Relaxed structures from a DFT study of these cases:
- H2 adsorbed on amorphous Ta2O5 with 4.7 OH per nm², carrying the product of MoCl5 → MoCl4* + Cl* (with one of the surface's O pulled off it and onto the Mo in the product's settled form)
- the reaction MoOCl4* + H2 → MoHOCl3* + HCl on amorphous Ta2O5 with 4.7 OH per nm², carrying the product of MoCl5 → MoCl4* + Cl* (with one of the surface's O pulled off it and onto the Mo in the product's settled form)
- the reaction MoOCl4* + H2 → MoHCl4(OH)* on amorphous Ta2O5 with 4.7 OH per nm², carrying the product of MoCl5 → MoCl4* + Cl* (with one of the surface's O pulled off it and onto the Mo in the product's settled form)

They can include metastable forms and reference structures, such as a clean host or a free molecule. Learned potentials proposed many of the starting structures, and made any amorphous part.

A slab (Cl5H14MoO66Ta24, net moment 1 μB), relaxed in r2SCAN+rVV10 with the first 49 atoms held:
110
Lattice="11.1278 0 0 -0.443 11.4116 0 0 0 30" pbc="T T F"
H 3.724 9.519 6
H 2.882 7.387 6.176
O 2.842 9.295 6.318
O 2.924 6.495 6.567
H 0.595 9.244 6.573
H 1.854 0.684 7.546
O 0.745 9.534 7.479
H 6.773 5.905 7.679
O 9.882 7.999 7.74
O 7.698 6.181 7.752
O 4.599 10.292 7.785
O 2.536 0.328 8.125
O 4.84 5.154 8.054
Ta 2.679 9.712 8.248
Ta 3.183 6.081 8.387
O 7.596 0.341 8.471
O 9.711 10.951 8.577
H 5.228 4.592 8.747
O 1.61 5.16 8.701
O 10.525 2.332 8.774
O 10.202 5.142 8.752
Ta 9.133 6.652 8.841
O 3.209 7.957 8.753
Ta 5.841 0.005 9.033
O 1.934 2.64 8.963
Ta 10.502 9.309 9.037
O 4.866 1.625 9.154
Ta 9.224 1.087 9.33
Ta 0.372 3.85 9.551
O 7.918 2.576 9.663
O 1.227 9.526 9.707
Ta 3.028 1.444 9.814
O 8.508 8.423 9.819
O 3.427 10.754 9.916
O -0.254 7.551 10.128
O 3.652 5.792 10.381
O 8.093 5.994 10.474
O 5.946 4.169 10.618
O 5.814 10.594 10.649
Ta 7.89 4.029 10.814
O 9.86 3.814 10.904
O 9.649 0.663 11.041
O 5.704 8.032 10.97
O 10.435 9.963 11.014
O 1.763 1.004 11.234
O 3.557 2.826 11.165
O 1.224 3.877 11.188
Ta 7.494 7.897 11.373
O 2.809 8.551 11.393
Ta 4.339 4.617 11.543
Ta 0.819 8.439 11.548
Ta 4.368 9.535 11.659
Ta 0.238 0 12.209
O 1.281 6.732 12.412
O -0.043 2.048 12.526
O 7.765 9.377 12.476
O 7.995 3.529 12.592
O 3.704 11.146 12.649
Ta 1.919 2.726 12.687
O 1.002 9.989 12.72
O 10.288 8.082 12.762
O 5.392 5.457 12.904
Ta 10.023 3.59 12.981
O 2.946 4.542 12.961
O 9.986 5.427 12.983
O 7.729 6.799 12.991
O 4.83 8.929 13.354
O 1.683 0.923 13.664
O 9.721 11.148 13.679
O 0.788 3.919 13.794
O 3.54 2.319 13.887
Ta 1.732 5.822 14.001
Ta 9.681 6.999 14.112
Ta 8.26 10.131 14.188
O 6.762 11.228 14.211
Ta 3.414 0.232 14.288
Ta 6.555 5.889 14.321
O 3.09 7.073 14.305
H 4.067 2.968 14.371
O 9.43 3.137 14.745
O 0.2 6.61 14.936
O 8.67 8.427 14.968
O 2.916 9.922 15.038
O 8.385 5.637 15.146
Ta 4.099 8.418 15.192
O 4.978 0.731 15.295
O 6.345 4.237 15.28
O 5.728 7.17 15.274
Ta 8.09 3.731 15.915
O 0.029 10.145 15.937
Ta 6.624 0.286 16.074
Cl 2.505 4.826 16.104
O 5.494 9.637 16.117
O 7.433 1.987 16.208
O 8.018 10.699 16.184
Cl 2.39 1.082 16.633
H 6.066 9.101 16.679
O 3.513 7.777 16.859
H 8.462 10.34 16.984
H 3.106 6.924 17.079
Mo 0.217 10.946 17.378
Cl 10.5 1.461 17.633
O 8.573 4.222 17.647
H 0.536 6.623 17.724
O 6.234 0.17 17.916
H 0.501 7.193 18.201
H 9.135 3.782 18.294
H 5.279 11.01 18.492
Cl 9.678 9.79 18.602
Cl 1.8 10.026 18.75

A slab (Cl5H12MoO66Ta24, net moment 1 μB), relaxed in r2SCAN+rVV10 with the first 49 atoms held:
108
Lattice="11.1278 0 0 -0.443 11.4116 0 0 0 30" pbc="T T F"
H 3.724 9.519 6
H 2.882 7.387 6.176
O 2.842 9.295 6.318
O 2.924 6.495 6.567
H 0.595 9.244 6.573
H 1.854 0.684 7.546
O 0.745 9.534 7.479
H 6.773 5.905 7.679
O 9.882 7.999 7.74
O 7.698 6.181 7.752
O 4.599 10.292 7.785
O 2.536 0.328 8.125
O 4.84 5.154 8.054
Ta 2.679 9.712 8.248
Ta 3.183 6.081 8.387
O 7.596 0.341 8.471
O 9.711 10.951 8.577
H 5.228 4.592 8.747
O 1.61 5.16 8.701
O 10.525 2.332 8.774
O 10.202 5.142 8.752
Ta 9.133 6.652 8.841
O 3.209 7.957 8.753
Ta 5.841 0.005 9.033
O 1.934 2.64 8.963
Ta 10.502 9.309 9.037
O 4.866 1.625 9.154
Ta 9.224 1.087 9.33
Ta 0.372 3.85 9.551
O 7.918 2.576 9.663
O 1.227 9.526 9.707
Ta 3.028 1.444 9.814
O 8.508 8.423 9.819
O 3.427 10.754 9.916
O -0.254 7.551 10.128
O 3.652 5.792 10.381
O 8.093 5.994 10.474
O 5.946 4.169 10.618
O 5.814 10.594 10.649
Ta 7.89 4.029 10.814
O 9.86 3.814 10.904
O 9.649 0.663 11.041
O 5.704 8.032 10.97
O 10.435 9.963 11.014
O 1.763 1.004 11.234
O 3.557 2.826 11.165
O 1.224 3.877 11.188
Ta 7.494 7.897 11.373
O 2.809 8.551 11.393
Ta 4.342 4.62 11.544
Ta 0.819 8.436 11.55
Ta 4.367 9.54 11.659
Ta 0.242 0.001 12.204
O 1.289 6.735 12.425
O -0.04 2.042 12.526
O 7.788 9.383 12.457
O 7.985 3.527 12.581
O 3.704 11.156 12.643
Ta 1.922 2.725 12.692
O 1.015 9.998 12.705
O 10.301 8.086 12.776
O 5.389 5.481 12.897
Ta 10.027 3.591 12.968
O 2.948 4.541 12.964
O 9.984 5.432 12.969
O 7.733 6.809 12.995
O 4.838 8.952 13.367
O 1.678 0.929 13.689
O 9.768 11.126 13.705
O 0.785 3.919 13.792
O 3.533 2.321 13.899
Ta 1.738 5.814 14.011
Ta 9.688 6.981 14.111
Ta 8.295 10.107 14.177
O 6.746 11.148 14.211
Ta 3.407 0.222 14.287
Ta 6.544 5.913 14.324
O 3.09 7.071 14.329
H 4.059 2.97 14.384
O 9.38 3.155 14.691
O 0.199 6.595 14.943
O 8.701 8.428 14.974
O 2.868 9.899 14.987
O 8.374 5.643 15.152
Ta 4.095 8.429 15.19
O 4.963 0.714 15.305
O 6.3 4.279 15.294
O 5.735 7.217 15.259
Ta 8.049 3.724 15.89
Ta 6.626 0.244 16.044
O 7.398 1.978 16.101
Cl 2.503 4.817 16.111
O 8.087 10.749 16.133
O 5.377 9.7 16.234
O 10.97 2.145 16.48
Cl 2.616 0.932 16.811
O 3.521 7.803 16.874
H 8.655 10.484 16.876
H 3.153 6.934 17.093
H 5.508 9.397 17.142
Cl -0.299 10.307 17.424
O 8.575 4.076 17.64
Mo 0.395 1.2 17.715
O 6.542 0.115 17.939
H 8.903 3.426 18.287
H 7.221 0.39 18.568
Cl 9.489 1.221 18.993
Cl 1.38 2.377 19.402
